Relaxed structures: Hg0.5Mg0.5S/Hg0.375Cd0.625S on GaAs(001)

Each layer is strained to the substrate's lattice, and an alloy is one quasirandom cell.

Bulk Hg0.375Cd0.625S, strained in its (001) plane (Hg0.375Cd0.625S), relaxed in r2SCAN+rVV10:
{"group": "Pm", "cell": {"a": 7.992, "b": 7.992, "c": 12.445, "beta": 90.0}, "sites": [["Cd", "1a", 0.4997, 0, 0.0623], ["Cd", "1b", 0.0002, 0.5, 0.0615], ["Cd", "1b", 0.5002, 0.5, 0.0619], ["Cd", "1b", 0.5011, 0.5, 0.563], ["Cd", "2c", 0.2506, 0.2506, 0.8131], ["Cd", "2c", 0.7492, 0.2507, 0.8131], ["Cd", "2c", 0.7497, 0.2505, 0.3123], ["Hg", "1a", 0.501, 0, 0.5635], ["Hg", "1a", 0.9991, 0, 0.5632], ["Hg", "1a", 0.9994, 0, 0.0617], ["Hg", "1b", 0.9988, 0.5, 0.563], ["Hg", "2c", 0.2508, 0.2506, 0.3115], ["S", "1a", 0.2501, 0, 0.4376], ["S", "1a", 0.2518, 0, 0.9366], ["S", "1a", 0.7474, 0, 0.9362], ["S", "1a", 0.7501, 0, 0.4356], ["S", "1b", 0.2503, 0.5, 0.9378], ["S", "1b", 0.2515, 0.5, 0.4388], ["S", "1b", 0.7481, 0.5, 0.4366], ["S", "1b", 0.75, 0.5, 0.9377], ["S", "2c", 0.5001, 0.2521, 0.6887], ["S", "2c", 0.5022, 0.2501, 0.1859], ["S", "2c", 0.9984, 0.2518, 0.187], ["S", "2c", 0.9997, 0.25, 0.69]]}

A superlattice of the two layers (15 Cd, 21 Hg, 12 Mg and 48 S atoms), relaxed in r2SCAN:
96
Lattice="7.9917 0 0 0 7.9917 0 0 0 36.5215" pbc="T T T"
Mg 4.023 4.027 0.686
Mg 7.985 3.993 0.717
Hg 7.949 7.933 0.693
Mg 4.004 7.988 0.673
S 2.015 3.995 2.052
S 5.997 4.103 2.118
S 2.066 7.977 2.134
S 5.891 7.924 2.206
Hg 5.961 2.044 3.625
Hg 2.008 2.009 3.66
Hg 2.037 5.96 3.698
Mg 5.989 5.987 3.67
S 7.931 6 5.125
S 7.976 2.019 5.195
S 4.098 5.9 5.195
S 3.993 2.058 5.266
Mg 4.002 4.003 6.708
Hg 4.029 7.956 6.7
Hg 7.988 7.988 6.73
Hg 7.947 4.03 6.769
S 2.074 4.096 8.178
S 5.879 3.99 8.254
S 2.014 7.942 8.274
S 6.001 7.978 8.338
Mg 5.986 2.011 9.667
Hg 2.054 2.056 9.724
Mg 2.015 5.984 9.707
Mg 5.958 5.96 9.683
S 7.977 5.868 11.038
S 7.917 2.078 11.134
S 3.995 5.997 11.135
S 4.118 2.016 11.23
Hg 7.935 7.933 12.535
Mg 4.034 4.035 12.592
Mg 7.98 4.007 12.608
Mg 4.01 7.977 12.562
S 2.014 4 13.935
S 6.004 4.113 14.028
S 2.044 7.978 13.981
S 5.904 7.908 14.088
Hg 1.994 2.002 15.523
Hg 5.971 2.033 15.498
Hg 2.029 5.974 15.569
Mg 6.001 5.993 15.577
S 7.942 5.972 17.034
S 3.987 2.01 17.115
S 7.98 2.014 17.084
S 4.083 5.991 17.068
Cd 3.999 4.013 18.644
Cd 7.988 4.007 18.634
Cd 4 7.985 18.621
Hg 7.985 7.977 18.62
S 1.994 4.026 20.172
S 5.998 4.019 20.186
S 2.009 7.97 20.177
S 5.979 7.974 20.195
Hg 2.001 2.003 21.725
Hg 5.992 2.003 21.739
Cd 1.999 5.996 21.758
Cd 5.991 5.994 21.763
S 0.005 1.999 23.31
S 3.992 2.008 23.321
S 0.001 5.994 23.295
S 3.993 5.977 23.304
Hg 0.001 4.001 24.889
Cd 3.995 4 24.875
Hg 0.001 7.987 24.88
Hg 3.995 7.984 24.873
S 2.016 3.996 26.446
S 5.975 3.996 26.445
S 1.998 7.986 26.46
S 5.993 7.987 26.46
Cd 1.999 1.999 27.992
Cd 5.992 1.999 27.993
Cd 2.001 5.987 27.998
Cd 5.99 5.987 28
S 0.001 2.008 29.536
S 3.995 1.993 29.541
S 0.001 5.972 29.54
S 3.994 5.999 29.549
Cd 3.992 0.006 31.095
Cd 0.003 3.986 31.109
Cd 3.99 3.991 31.08
Hg 0.004 7.988 31.104
S 2.008 4.003 32.641
S 5.981 4.006 32.626
S 2.016 7.99 32.675
S 5.977 7.985 32.662
Hg 2.016 2.012 34.237
Hg 5.975 2.011 34.211
Cd 2.022 5.984 34.211
Cd 5.97 5.982 34.199
S 7.987 5.883 35.713
S 4.009 2.011 35.844
S 7.979 2.052 35.783
S 4.001 6.005 35.788
